Relaxed point defects in Ag2ZnSnTe3S (Cm)

Each is one defect in a periodic cell, named by the atoms that it adds and removes. Nearby atoms may have rearranged, and its site needn't be the most stable one. Unless it was free, the lattice is the bulk crystal's, which may come from another functional.

Ag in place of one S atom (Ag13S5Sn6Te18Zn6, charge -3), loosely relaxed in r2SCAN+rVV10:
48
Lattice="4.1788 8.6556 -6.3811 4.2392 8.6556 6.3756 8.418 -8.6556 -0.0055" pbc="T T T"
Ag 12.904 0.965 -5.48
S 8.819 4.445 -4.98
Ag 4.923 7.108 -4.136
Sn 10.799 0.09 -3.722
Sn 6.587 4.006 -3.595
Zn 10.542 4.407 -3.472
Zn 6.62 8.694 -2.664
Te 10.496 6.6 -2.025
Te 10.353 -2.062 -1.868
Te 10.453 2.277 -1.92
Te 1.867 2.391 -1.882
Te 10.583 10.886 -1.909
Te 14.456 6.588 -1.84
Te 6.288 -2.062 -1.647
Te 6.305 6.339 -1.643
Te 6.24 1.836 -1.443
Te 6.266 10.878 -1.384
Ag 8.336 15.428 -0.411
Ag 3.988 2.537 -0.126
Ag 4.01 6.117 -0.111
Ag 12.691 11.131 -0.114
Ag 8.61 6.826 -0.003
Ag 4.122 -2.147 0.138
Ag 8.559 1.899 0.061
Ag 12.3 2.39 0.124
Ag 12.326 6.396 0.065
Ag 8.672 10.787 0.067
Ag 8.442 -2.186 0.171
Te 3.017 0.165 1.243
Te 8.542 -4.745 1.317
Te 8.367 4.366 1.347
Te 4.199 8.573 1.323
Te 8.078 13.278 1.35
Te 12.458 8.791 1.401
S 8.713 -0.099 1.523
S 4.248 4.311 1.625
S 12.401 4.416 1.618
S 8.567 8.78 1.614
Sn 6.286 0.114 2.406
Zn 10.492 0.048 2.941
Zn 6.206 4.312 2.924
Zn 14.385 4.514 2.891
Sn 6.461 8.802 2.93
Sn 2.246 4.262 3.072
Zn 10.435 8.672 3.085
Sn 10.477 4.285 3.18
Te 6.397 6.471 4.449
Te 10.74 1.986 4.713

Ag in place of one Te atom (Ag13S6Sn6Te17Zn6, charge +1), relaxed in r2SCAN+rVV10:
48
Lattice="4.1788 8.6556 -6.3811 4.2392 8.6556 6.3756 8.418 -8.6556 -0.0055" pbc="T T T"
S 8.402 4.279 -4.868
S 12.561 -0.038 -4.749
Zn 10.36 4.496 -3.693
Sn 6.41 4.33 -3.368
Zn 6.069 8.603 -3.448
Sn 10.563 0.291 -3.231
Te 10.526 -2.131 -1.783
Te 6.242 -2.027 -1.756
Te 6.54 2.025 -1.828
Te 2.156 2.28 -1.767
Te 10.456 6.241 -1.765
Te 6.3 6.576 -1.756
Te 14.73 6.565 -1.794
Te 6.029 10.737 -1.809
Te 10.424 10.857 -1.779
Ag 10.706 2.589 -1.748
Ag 8.417 -1.895 -0.05
Ag 4.378 2.332 -0.12
Ag 12.629 6.173 -0.083
Ag 8.227 10.629 -0.109
Ag 8.476 -6.835 -0.018
Ag 4.148 -2.36 0.026
Ag 4.187 6.157 -0.015
Ag 12.564 10.93 -0.016
Ag 8.432 15.384 -0.001
Ag 8.49 1.955 0.083
Ag 8.394 6.768 0.052
Ag 12.768 2.408 0.288
Te 8.363 -4.359 1.271
Te 12.539 -0.076 1.374
Te 4.116 0.021 1.415
Te 8.449 4.335 1.387
Te 12.626 8.562 1.372
Te 8.376 12.981 1.388
S 8.456 -0.03 1.617
S 4.239 4.237 1.569
S 8.459 8.731 1.569
S 12.694 4.403 1.696
Zn 6.165 4.257 2.915
Zn 10.441 8.618 2.855
Sn 6.393 -0.073 3.022
Zn 10.38 -0.002 2.967
Sn 2.184 4.338 2.968
Zn 14.663 4.417 3.006
Sn 6.43 8.669 3.002
Sn 10.656 4.327 3.111
Te 10.539 2.038 4.648
Te 6.315 6.364 4.553

Ag in place of one Te atom (Ag13S6Sn6Te17Zn6, charge -1), relaxed in r2SCAN+rVV10:
48
Lattice="4.1788 8.6556 -6.3811 4.2392 8.6556 6.3756 8.418 -8.6556 -0.0055" pbc="T T T"
S 8.44 4.413 -4.958
S 12.58 0.065 -4.747
Zn 10.427 4.511 -3.788
Zn 6.131 8.767 -3.491
Sn 6.469 4.449 -3.423
Sn 10.541 0.304 -3.253
Sn 10.613 8.266 -3.004
Te 6.722 2.099 -1.899
Te 14.64 6.652 -1.869
Te 10.623 -2.125 -1.8
Ag 9.635 2.385 -1.779
Te 6.439 6.686 -1.783
Te 10.422 10.888 -1.781
Te 6.288 -1.934 -1.711
Te 2.423 2.286 -1.728
Te 6.045 10.828 -1.748
Te 10.566 4.905 -1.289
Ag 12.135 2.686 -0.279
Ag 8.654 -6.79 -0.13
Ag 8.517 -1.794 -0.077
Ag 8.634 6.659 -0.113
Ag 8.281 10.613 -0.098
Ag 12.56 11.003 -0.056
Ag 4.108 -2.162 -0.031
Ag 4.694 2.387 0.027
Ag 4.305 6.397 0.022
Ag 12.778 6.092 0.071
Ag 8.259 15.447 0.061
Ag 7.991 2.123 0.617
Te 8.437 -4.302 1.184
Te 12.559 0.225 1.278
Te 12.59 8.56 1.278
Te 8.386 13.003 1.395
Te 4.213 0.116 1.521
S 8.488 8.672 1.51
S 4.283 4.4 1.579
S 8.413 -0.007 1.672
Te 8.29 4.546 1.717
S 12.731 4.241 1.818
Zn 10.449 8.607 2.798
Zn 10.391 0.115 2.869
Sn 6.432 8.75 2.944
Sn 2.198 4.37 2.951
Zn 6.042 4.373 3.14
Zn 14.696 4.388 3.081
Sn 10.682 4.375 3.186
Te 6.176 6.546 4.638
Te 10.598 2.059 4.692

Ag in place of one Te atom (Ag13S6Sn6Te17Zn6, charge -3), relaxed in r2SCAN+rVV10:
48
Lattice="4.1788 8.6556 -6.3811 4.2392 8.6556 6.3756 8.418 -8.6556 -0.0055" pbc="T T T"
S 4.193 8.665 -4.763
S 8.575 4.565 -4.73
Zn 6.437 8.402 -3.943
Sn 10.536 0.093 -3.402
Zn 10.441 4.507 -3.375
Sn 6.608 3.954 -3.079
Te 6.322 6.585 -1.927
Te 6.344 10.468 -1.918
Te 6.365 -2.236 -1.809
Te 10.521 -2.214 -1.831
Te 1.932 2.367 -1.831
Te 10.465 2.365 -1.767
Te 10.607 6.577 -1.778
Te 10.586 10.904 -1.79
Te 14.675 6.503 -1.638
Te 5.959 1.231 -1.033
Ag 4.164 -2.515 -0.176
Ag 4.003 2.911 -0.152
Ag 12.725 2.328 -0.11
Ag 4.307 6.26 -0.091
Ag 8.398 6.765 -0.131
Ag 8.413 10.66 -0.061
Ag 8.49 -1.914 0.025
Ag 8.42 1.931 0.018
Ag 8.338 -6.711 0.062
Ag 12.651 11.322 0.057
Ag 8.378 15.312 0.132
Ag 12.537 6.42 0.215
Ag 4.172 0.145 0.857
Te 8.325 4.375 1.346
Te 8.433 -4.309 1.44
Te 12.59 -0.018 1.405
S 12.663 4.288 1.515
Te 12.368 8.878 1.462
Te 8.47 12.939 1.504
S 8.62 -0.022 1.638
S 8.448 8.665 1.583
S 4.231 4.448 1.719
Sn 6.256 0.054 2.701
Zn 14.632 4.401 2.818
Zn 10.434 -0.144 3.013
Sn 10.627 4.179 2.961
Zn 6.218 4.305 3.02
Sn 6.441 8.711 3.013
Zn 10.248 8.6 3.062
Sn 2.204 4.23 3.166
Te 10.496 1.958 4.626
Te 6.24 6.462 4.62

Ag in place of one Zn atom (Ag13S6Sn6Te18Zn5, charge -1), relaxed in r2SCAN+rVV10:
48
Lattice="4.1788 8.6556 -6.3811 4.2392 8.6556 6.3756 8.418 -8.6556 -0.0055" pbc="T T T"
S 12.499 0.01 -4.888
S 8.432 4.311 -4.761
Ag 6.184 8.649 -3.497
Sn 10.56 0.003 -3.431
Zn 10.368 4.324 -3.434
Sn 6.417 4.325 -3.293
Te 10.513 -2.24 -1.796
Te 6.292 -2.089 -1.774
Te 6.281 2.029 -1.757
Te 10.515 2.249 -1.8
Te 2.069 2.269 -1.761
Te 10.495 6.406 -1.792
Te 14.695 6.632 -1.8
Te 10.486 10.897 -1.802
Te 6.298 6.539 -1.709
Te 6.308 10.766 -1.701
Ag 8.369 -6.678 -0.006
Ag 4.211 -2.445 0.007
Ag 8.431 -1.917 -0.016
Ag 8.425 1.926 -0.024
Ag 4.197 2.444 0.01
Ag 12.618 2.431 0.004
Ag 4.197 6.219 0.015
Ag 12.615 6.254 -0.018
Ag 8.421 6.734 0.019
Ag 8.433 10.589 0.042
Ag 12.591 11.067 -0.016
Ag 8.366 15.341 -0.003
Te 4.287 -0.002 1.286
Te 8.375 -4.301 1.398
Te 12.598 0.004 1.359
Te 8.368 4.326 1.375
Te 12.505 8.66 1.36
Te 8.403 12.979 1.421
S 8.523 0.009 1.58
S 4.227 4.333 1.643
S 12.678 4.344 1.603
S 8.457 8.651 1.623
Zn 10.436 0.021 2.921
Zn 6.183 4.319 2.947
Zn 14.621 4.334 2.942
Sn 6.454 -0.009 2.957
Sn 10.63 4.325 3.001
Zn 10.388 8.637 2.957
Sn 6.413 8.652 3.032
Sn 2.196 4.317 3.084
Te 10.512 2.076 4.591
Te 6.315 6.386 4.622

Ag in place of one Sn atom (Ag13S6Sn5Te18Zn6, charge -3), relaxed in r2SCAN+rVV10:
48
Lattice="4.1788 8.6556 -6.3811 4.2392 8.6556 6.3756 8.418 -8.6556 -0.0055" pbc="T T T"
S 8.458 4.34 -4.756
S 4.192 8.641 -4.771
Zn 6.209 8.66 -3.543
Sn 6.408 4.335 -3.357
Sn 10.574 -0.002 -3.347
Zn 10.361 4.475 -3.346
Te 10.516 -2.297 -1.783
Te 6.282 -2.078 -1.758
Te 2.063 2.287 -1.776
Te 10.501 2.304 -1.832
Te 6.3 6.615 -1.787
Te 14.71 6.609 -1.798
Te 6.283 10.701 -1.775
Te 10.494 10.829 -1.773
Te 6.292 2.073 -1.742
Te 10.503 6.45 -1.746
Ag 8.396 -6.732 0.013
Ag 8.44 -1.933 0
Ag 8.483 1.929 0.01
Ag 4.16 2.345 0.033
Ag 12.59 2.383 -0.017
Ag 4.227 6.235 0.002
Ag 12.581 6.226 -0.031
Ag 8.447 6.704 0.014
Ag 8.451 10.579 -0.013
Ag 12.553 11.117 -0.038
Ag 8.432 15.384 -0.028
Ag 4.163 -2.345 0.054
Te 8.353 -4.329 1.407
Te 4.153 0.008 1.42
Te 12.628 -0.007 1.395
Te 8.316 4.321 1.422
Te 12.573 8.667 1.356
Te 8.355 12.986 1.389
S 8.559 -0.007 1.511
S 4.255 4.318 1.615
S 12.669 4.314 1.6
S 8.473 8.66 1.609
Zn 10.356 -0.002 2.85
Ag 6.502 -0.029 2.931
Zn 14.601 4.319 2.928
Zn 10.41 8.654 2.95
Zn 6.145 4.176 3.045
Sn 2.21 4.317 3.031
Sn 10.604 4.314 3.009
Sn 6.45 8.635 3.056
Te 10.522 2.044 4.597
Te 6.333 6.34 4.58

Ag in place of one Sn atom (Ag13S6Sn5Te18Zn6, charge -2, atomic moments summing to 0.7 μB), relaxed in r2SCAN+rVV10:
48
Lattice="4.1788 8.6556 -6.3811 4.2392 8.6556 6.3756 8.418 -8.6556 -0.0055" pbc="T T T"
S 4.193 8.643 -4.779
S 8.456 4.346 -4.75
Zn 6.211 8.659 -3.553
Sn 10.577 -0.002 -3.366
Zn 10.374 4.462 -3.358
Sn 6.41 4.328 -3.349
Te 10.533 -2.291 -1.789
Te 2.059 2.28 -1.774
Te 10.537 2.298 -1.828
Te 10.475 6.455 -1.751
Te 6.318 6.62 -1.787
Te 14.68 6.603 -1.787
Te 6.313 10.701 -1.776
Te 10.472 10.826 -1.782
Te 6.29 -2.083 -1.748
Te 6.305 2.075 -1.721
Ag 8.383 -6.73 -0.001
Ag 4.165 -2.345 0.048
Ag 8.448 -1.929 -0.013
Ag 8.507 1.922 0
Ag 4.162 2.349 0.031
Ag 12.614 2.378 -0.017
Ag 4.245 6.237 -0.003
Ag 12.547 6.222 -0.028
Ag 8.441 6.705 0.033
Ag 8.448 10.582 0.014
Ag 12.52 11.124 -0.031
Ag 8.42 15.389 -0.04
Te 8.356 -4.327 1.394
Te 4.159 0.005 1.414
Te 12.618 -0.01 1.396
Te 8.329 4.31 1.413
Te 12.56 8.666 1.359
Te 8.364 12.997 1.39
S 8.56 -0.009 1.507
S 4.255 4.319 1.617
S 12.671 4.31 1.602
S 8.464 8.657 1.636
Ag 6.505 -0.023 2.924
Zn 10.352 -0.008 2.852
Zn 14.603 4.315 2.929
Zn 6.162 4.194 3.027
Sn 2.208 4.324 3.023
Sn 10.61 4.313 3.012
Zn 10.411 8.659 2.969
Sn 6.428 8.637 3.056
Te 10.483 2.041 4.606
Te 6.331 6.342 4.587

Zn in place of one S atom (Ag12S5Sn6Te18Zn7, charge +2), loosely relaxed in r2SCAN+rVV10:
48
Lattice="4.1788 8.6556 -6.3811 4.2392 8.6556 6.3756 8.418 -8.6556 -0.0055" pbc="T T T"
S 8.556 4.331 -4.856
Sn 10.829 0.036 -3.733
Sn 6.575 4.233 -3.445
Zn 10.337 4.207 -3.337
Zn 3.982 6.486 -3.03
Zn 6.956 8.816 -3.006
Te 2.358 2.263 -1.866
Te 10.078 -2.187 -1.777
Te 6.381 -2.034 -1.813
Te 6.329 2.09 -1.757
Te 10.371 2.104 -1.826
Te 10.421 6.372 -1.788
Te 6.352 6.551 -1.806
Te 14.539 6.622 -1.79
Te 10.467 11.042 -1.793
Te 6.205 10.853 -1.664
Ag 8.483 -6.172 -0.603
Ag 8.461 14.877 -0.587
Ag 3.968 6.277 -0.247
Ag 12.379 2.363 -0.022
Ag 8.405 10.626 -0.038
Ag 12.55 11.022 0.007
Ag 4.403 -2.35 0.055
Ag 8.403 1.883 0.059
Ag 4.359 2.539 0.113
Ag 12.494 6.267 0.065
Ag 8.561 6.835 0.147
Ag 8.138 -2.07 0.369
Te 12.547 -0.047 1.273
Te 8.319 4.35 1.278
Te 4.326 0.081 1.353
Te 12.515 8.669 1.378
Te 8.322 -4.528 1.489
Te 8.373 13.204 1.518
S 8.484 0.007 1.643
S 12.553 4.28 1.559
S 4.25 4.502 1.579
S 8.465 8.801 1.612
Zn 10.47 -0.002 2.9
Zn 6.202 4.41 2.879
Sn 6.367 8.663 2.924
Zn 10.406 8.7 2.939
Sn 2.232 4.375 2.995
Sn 10.517 4.351 2.978
Sn 6.518 0.045 3.113
Zn 14.305 4.303 3.052
Te 10.409 2.063 4.542
Te 6.594 6.439 4.542

Zn in place of one Te atom (Ag12S6Sn6Te17Zn7, charge -2), relaxed in r2SCAN+rVV10:
48
Lattice="4.1788 8.6556 -6.3811 4.2392 8.6556 6.3756 8.418 -8.6556 -0.0055" pbc="T T T"
S 8.416 4.426 -4.863
S 4.206 8.55 -4.836
Zn 10.348 4.329 -3.518
Zn 6.028 8.644 -3.411
Sn 6.457 4.299 -3.333
Sn 10.647 0.101 -3.223
Zn 10.526 2.474 -2.051
Te 10.493 -2.371 -1.834
Te 2.188 2.118 -1.754
Te 10.501 6.348 -1.795
Te 14.725 6.54 -1.805
Te 6.286 -1.982 -1.734
Te 6.829 2.039 -1.687
Te 6.249 6.583 -1.721
Te 5.873 10.748 -1.713
Te 10.407 10.949 -1.717
Ag 4.503 2.314 -0.219
Ag 8.147 10.535 -0.145
Ag 8.49 -6.746 0.046
Ag 4.162 -2.211 0.026
Ag 8.49 -1.762 -0.048
Ag 11.989 2.516 0.012
Ag 12.624 6.148 -0.025
Ag 8.428 6.81 -0.016
Ag 8.438 15.245 -0.02
Ag 9.234 1.943 0.088
Ag 4.098 6.245 0.062
Ag 12.556 11.016 0.065
Te 8.345 -4.239 1.263
Te 12.42 0.099 1.279
Te 12.658 8.568 1.347
Te 8.387 4.359 1.385
Te 8.385 12.883 1.434
Te 4.07 0.111 1.49
S 8.427 0.077 1.649
S 4.24 4.228 1.556
S 8.592 8.718 1.618
S 12.651 4.317 1.687
Sn 2.16 4.282 2.944
Zn 6.166 4.275 2.915
Sn 6.421 8.553 2.888
Zn 10.551 8.705 2.909
Zn 10.361 0.006 2.969
Zn 14.616 4.192 2.999
Sn 6.381 0.01 3.085
Sn 10.607 4.366 3.099
Te 6.345 6.307 4.585
Te 10.527 2.072 4.675

Zn in place of one Te atom (Ag12S6Sn6Te17Zn7, charge -4), loosely relaxed in r2SCAN+rVV10:
48
Lattice="4.1788 8.6556 -6.3811 4.2392 8.6556 6.3756 8.418 -8.6556 -0.0055" pbc="T T T"
Ag 7.28 6.561 -5.556
S 12.554 0.005 -4.903
S 8.507 4.446 -4.846
Zn 6.537 8.697 -4.2
Zn 10.4 4.464 -3.504
Sn 10.565 -0.001 -3.432
Sn 6.646 4.191 -2.962
Zn 6.003 -0.042 -2.883
Te 6.351 6.939 -1.999
Te 6.421 10.449 -2.031
Te 10.481 -2.342 -1.893
Te 2.038 2.258 -1.927
Te 10.572 10.79 -1.898
Te 10.463 2.29 -1.846
Te 10.601 6.478 -1.803
Te 14.782 6.694 -1.609
Te 5.82 -1.94 -1.042
Te 5.796 1.869 -1.021
Ag 12.754 2.182 -0.239
Ag 4.328 6.173 -0.176
Ag 8.404 -1.832 -0.134
Ag 8.382 1.875 -0.055
Ag 8.38 6.724 -0.095
Ag 8.46 10.51 -0.068
Ag 8.444 -6.609 -0.006
Ag 12.598 11.071 0.047
Ag 8.64 15.219 0.041
Ag 12.622 6.357 0.147
Zn 4.73 -0.105 0.623
Ag 3.32 2.04 0.624
S 12.842 4.143 1.311
Te 8.388 4.325 1.33
Te 8.469 -4.227 1.415
Te 4.18 8.549 1.364
Te 8.614 12.86 1.483
S 8.763 -0.015 1.632
S 4.151 4.29 1.571
Te 12.295 8.71 1.635
S 8.578 8.619 1.712
Sn 6.457 -0.06 2.664
Zn 14.688 4.298 2.651
Zn 6.188 4.142 2.779
Sn 10.807 4.648 3.024
Sn 6.456 8.59 2.971
Zn 10.537 0.1 3.091
Sn 2.224 4.367 3.203
Te 6.403 6.264 4.463
Te 10.532 2.205 4.625

Zn in place of one Ag atom (Ag11S6Sn6Te18Zn7, charge +1), relaxed in r2SCAN+rVV10:
48
Lattice="4.1788 8.6556 -6.3811 4.2392 8.6556 6.3756 8.418 -8.6556 -0.0055" pbc="T T T"
S 12.635 0.151 -4.925
S 8.414 4.327 -4.781
Zn 6.173 8.689 -3.506
Sn 10.573 0.05 -3.411
Sn 6.377 4.331 -3.357
Zn 10.336 4.317 -3.447
Te 10.53 -2.206 -1.798
Te 6.295 -2.051 -1.76
Te 6.291 2.07 -1.766
Te 10.485 2.276 -1.78
Te 10.494 6.365 -1.771
Te 14.693 6.543 -1.793
Te 6.281 6.631 -1.822
Te 6.297 10.693 -1.779
Te 10.511 10.907 -1.776
Te 2.064 2.25 -1.693
Zn 8.42 -6.67 -0.061
Ag 4.204 -2.418 0
Ag 8.431 -1.936 -0.006
Ag 8.407 1.904 0.026
Ag 4.232 2.405 0.029
Ag 12.619 2.409 -0.02
Ag 12.614 6.205 0.003
Ag 4.223 6.26 -0.004
Ag 8.38 6.74 0.002
Ag 8.42 10.58 0.008
Ag 12.595 11.044 0.027
Ag 8.395 15.403 0.013
Te 8.376 -4.388 1.335
Te 4.189 -0.008 1.361
Te 12.567 0.015 1.375
Te 8.401 4.32 1.395
Te 12.543 8.627 1.355
Te 8.342 12.991 1.393
S 8.483 -0.022 1.626
S 4.276 4.342 1.592
S 12.685 4.299 1.625
S 8.425 8.667 1.627
Zn 6.204 4.302 2.943
Zn 10.379 8.662 2.947
Sn 6.428 -0.022 3.03
Zn 10.424 -0.039 2.956
Sn 2.247 4.282 3.009
Sn 10.656 4.339 3.043
Zn 14.604 4.353 2.971
Sn 6.387 8.618 3.036
Te 6.309 6.36 4.626
Te 10.561 2.045 4.688

Zn in place of one Sn atom (Ag12S6Sn5Te18Zn7, charge -2), relaxed in r2SCAN+rVV10:
48
Lattice="4.1788 8.6556 -6.3811 4.2392 8.6556 6.3756 8.418 -8.6556 -0.0055" pbc="T T T"
S 8.44 4.315 -4.776
S 4.233 8.646 -4.759
Zn 6.236 8.649 -3.481
Sn 10.597 0.004 -3.362
Sn 6.402 4.323 -3.362
Zn 10.356 4.435 -3.372
Te 10.519 6.519 -1.864
Te 10.512 10.779 -1.865
Te 10.485 -2.27 -1.772
Te 6.287 -2.073 -1.76
Te 6.287 2.064 -1.754
Te 2.098 2.259 -1.783
Te 10.472 2.281 -1.798
Te 6.29 6.587 -1.771
Te 14.716 6.595 -1.781
Te 6.283 10.713 -1.759
Ag 12.549 6.238 -0.057
Ag 12.537 11.084 -0.059
Ag 8.427 -6.74 0.006
Ag 8.411 -1.892 0.044
Ag 8.429 1.898 0.047
Ag 12.589 2.401 -0.01
Ag 4.201 6.244 0.005
Ag 8.486 6.733 -0.049
Ag 8.484 10.567 -0.05
Ag 8.434 15.384 -0.012
Ag 4.188 -2.342 0.067
Ag 4.183 2.322 0.06
Te 8.364 -4.334 1.391
Te 12.575 0.001 1.393
Te 8.352 4.347 1.382
Te 12.586 8.659 1.355
Te 8.362 12.972 1.377
Te 4.241 -0.005 1.49
S 8.413 0 1.64
S 4.256 4.322 1.61
S 12.666 4.337 1.593
S 8.466 8.656 1.593
Zn 10.313 -0.001 2.906
Zn 14.603 4.322 2.933
Zn 10.404 8.648 2.941
Zn 6.484 -0.008 2.961
Zn 6.18 4.205 3.007
Sn 2.215 4.318 3.026
Sn 10.614 4.324 3.009
Sn 6.432 8.629 3.024
Te 10.535 2.063 4.61
Te 6.344 6.357 4.591

Sn in place of one Te atom (Ag12S6Sn7Te17Zn6, charge -2), loosely relaxed in r2SCAN+rVV10:
48
Lattice="4.1788 8.6556 -6.3811 4.2392 8.6556 6.3756 8.418 -8.6556 -0.0055" pbc="T T T"
S 12.598 -0.005 -4.806
S 8.565 4.277 -4.739
Zn 6.313 8.639 -3.734
Sn 10.577 -0.002 -3.366
Zn 10.461 4.377 -3.38
Sn 6.497 4.267 -3.273
Te 6.322 6.689 -1.875
Te 10.483 -2.308 -1.809
Te 1.998 2.268 -1.813
Te 10.498 2.263 -1.759
Te 10.556 6.457 -1.784
Te 6.29 10.585 -1.842
Te 10.505 10.825 -1.822
Te 14.668 6.616 -1.711
Te 6.17 -2.021 -1.599
Te 6.142 2.055 -1.542
Ag 4.258 6.16 -0.13
Ag 12.592 11.116 -0.07
Ag 8.345 -6.708 0.022
Ag 8.426 -1.882 -0.008
Ag 8.418 1.925 0.03
Ag 12.653 2.275 -0.008
Ag 3.994 2.639 0.045
Ag 8.414 6.72 -0.049
Ag 8.399 10.548 -0.049
Ag 8.375 15.322 0.048
Ag 4.099 -2.536 0.084
Ag 12.577 6.362 0.109
Sn 4.179 0.05 0.929
Te 8.408 -4.299 1.4
Te 8.359 4.352 1.404
Te 4.183 8.551 1.399
Te 8.449 12.922 1.414
S 12.786 4.278 1.466
Te 12.467 8.753 1.479
S 8.574 0.001 1.637
S 8.493 8.644 1.629
S 4.249 4.421 1.696
Sn 6.318 -0.031 2.77
Zn 14.652 4.306 2.842
Zn 10.453 0.015 2.991
Zn 6.227 4.254 2.974
Sn 10.736 4.437 2.98
Sn 6.448 8.613 3.03
Sn 2.2 4.314 3.122
Zn 10.325 8.686 3.104
Te 10.525 2.116 4.582
Te 6.285 6.345 4.628

Sn in place of one Ag atom (Ag11S6Sn7Te18Zn6, charge +3), loosely relaxed in r2SCAN+rVV10:
48
Lattice="4.1788 8.6556 -6.3811 4.2392 8.6556 6.3756 8.418 -8.6556 -0.0055" pbc="T T T"
S 12.636 0.136 -4.881
S 8.375 4.357 -4.768
Zn 6.266 8.678 -3.474
Sn 10.478 0.047 -3.35
Sn 6.337 4.346 -3.352
Zn 10.212 4.309 -3.371
Te 10.552 -2.221 -1.779
Te 6.28 -2.055 -1.751
Te 6.272 2.054 -1.797
Te 10.523 6.363 -1.759
Te 14.675 6.538 -1.772
Te 6.244 6.631 -1.809
Te 6.326 10.677 -1.762
Te 10.556 10.913 -1.8
Te 2.288 2.243 -1.743
Te 10.453 2.273 -1.748
Sn 8.435 -6.621 -0.153
Ag 12.625 2.425 -0.072
Ag 8.375 6.747 -0.062
Ag 4.188 -2.433 -0.021
Ag 8.433 -1.915 -0.045
Ag 8.361 1.887 0.029
Ag 12.62 6.158 0.031
Ag 4.218 6.313 0.038
Ag 8.473 10.588 -0.012
Ag 8.389 15.428 0.002
Ag 4.36 2.404 0.156
Ag 12.513 11.029 0.153
Te 8.39 4.332 1.338
Te 8.366 -4.324 1.416
Te 4.211 -0.042 1.353
Te 12.558 0.072 1.382
Te 12.518 8.581 1.353
Te 8.334 12.998 1.359
S 8.479 -0.039 1.609
S 12.685 4.252 1.635
S 4.318 4.388 1.603
S 8.44 8.651 1.575
Zn 10.416 -0.124 2.915
Zn 6.255 4.319 2.936
Zn 14.609 4.419 2.925
Zn 10.348 8.633 2.934
Sn 6.435 -0.04 3.033
Sn 10.627 4.406 2.975
Sn 6.41 8.54 2.965
Sn 2.346 4.27 3.067
Te 6.301 6.363 4.632
Te 10.372 2.058 4.655

Sn in place of one Ag atom (Ag11S6Sn7Te18Zn6, charge +1), loosely relaxed in r2SCAN+rVV10:
48
Lattice="4.1788 8.6556 -6.3811 4.2392 8.6556 6.3756 8.418 -8.6556 -0.0055" pbc="T T T"
S 8.4 4.328 -4.79
S 4.104 8.399 -4.401
Zn 10.328 4.262 -3.485
Sn 6.361 4.318 -3.362
Zn 6.156 8.57 -3.244
Sn 10.449 -0.033 -3.133
Te 2.315 2.447 -2.11
Te 10.529 6.378 -1.883
Te 6.22 -2.038 -1.755
Te 6.315 2.05 -1.762
Te 14.658 6.561 -1.833
Te 10.544 10.957 -1.763
Te 10.383 -2.356 -1.655
Te 10.477 2.32 -1.714
Te 6.344 6.494 -1.659
Te 6.3 10.718 -1.714
Sn 8.75 -7.11 -0.149
Ag 8.366 15.602 -0.092
Ag 4.149 -2.384 0.041
Ag 4.186 2.367 0.003
Ag 12.619 2.42 0.015
Ag 4.169 6.22 -0.012
Ag 12.574 6.316 -0.035
Ag 8.547 6.672 0.001
Ag 8.451 10.649 0.019
Ag 12.652 11.026 0.036
Ag 8.263 -1.963 0.087
Ag 8.401 1.939 0.059
Te 8.441 13.125 1.237
Te 8.366 -4.492 1.301
Te 12.554 -0.001 1.327
Te 4.059 0.01 1.428
Te 8.369 4.333 1.437
Te 12.573 8.65 1.425
S 12.642 4.385 1.541
S 8.509 8.657 1.512
S 8.44 -0.005 1.607
S 4.273 4.311 1.604
Zn 14.65 4.566 2.721
Zn 10.401 -0.028 2.908
Sn 6.457 8.682 2.881
Zn 10.375 8.668 2.939
Sn 6.379 0.046 3.01
Sn 2.235 4.261 3.005
Zn 6.185 4.383 2.983
Sn 10.653 4.388 3.014
Te 10.583 2.081 4.614
Te 6.309 6.519 4.592

Sn in place of one Ag atom (Ag11S6Sn7Te18Zn6, charge +2, atomic moments summing to 0.7 μB), loosely relaxed in r2SCAN+rVV10:
48
Lattice="4.1788 8.6556 -6.3811 4.2392 8.6556 6.3756 8.418 -8.6556 -0.0055" pbc="T T T"
S 8.391 4.342 -4.774
S 12.578 -0.036 -4.627
Sn 6.355 4.331 -3.352
Zn 10.28 4.288 -3.427
Zn 6.212 8.624 -3.376
Sn 10.468 -0.005 -3.245
Te 2.351 2.334 -1.917
Te 6.247 -2.044 -1.771
Te 6.313 2.051 -1.786
Te 10.528 6.364 -1.806
Te 14.686 6.562 -1.796
Te 6.329 10.703 -1.753
Te 10.553 10.93 -1.776
Te 10.495 -2.296 -1.724
Te 10.453 2.288 -1.735
Te 6.262 6.572 -1.741
Sn 8.542 -6.822 -0.155
Ag 12.628 2.416 -0.074
Ag 8.431 6.725 -0.059
Ag 4.173 -2.43 -0.009
Ag 8.361 -1.904 -0.028
Ag 12.616 6.209 -0.008
Ag 8.469 10.598 -0.004
Ag 8.377 15.485 -0.001
Ag 8.377 1.912 0.057
Ag 4.321 2.37 0.123
Ag 4.193 6.293 0.055
Ag 12.58 11.015 0.119
Te 8.381 13.033 1.316
Te 8.359 -4.361 1.356
Te 4.147 -0.04 1.393
Te 12.553 0.06 1.37
Te 8.354 4.35 1.373
Te 12.552 8.594 1.384
S 8.473 8.646 1.545
S 8.454 -0.028 1.609
S 12.668 4.296 1.579
S 4.295 4.352 1.609
Zn 14.614 4.453 2.84
Zn 10.395 -0.064 2.92
Sn 6.437 8.605 2.933
Zn 10.368 8.657 2.927
Sn 6.409 -0.004 3.031
Sn 2.282 4.283 3.034
Zn 6.213 4.353 2.976
Sn 10.629 4.409 2.962
Te 10.433 2.1 4.597
Te 6.291 6.439 4.629
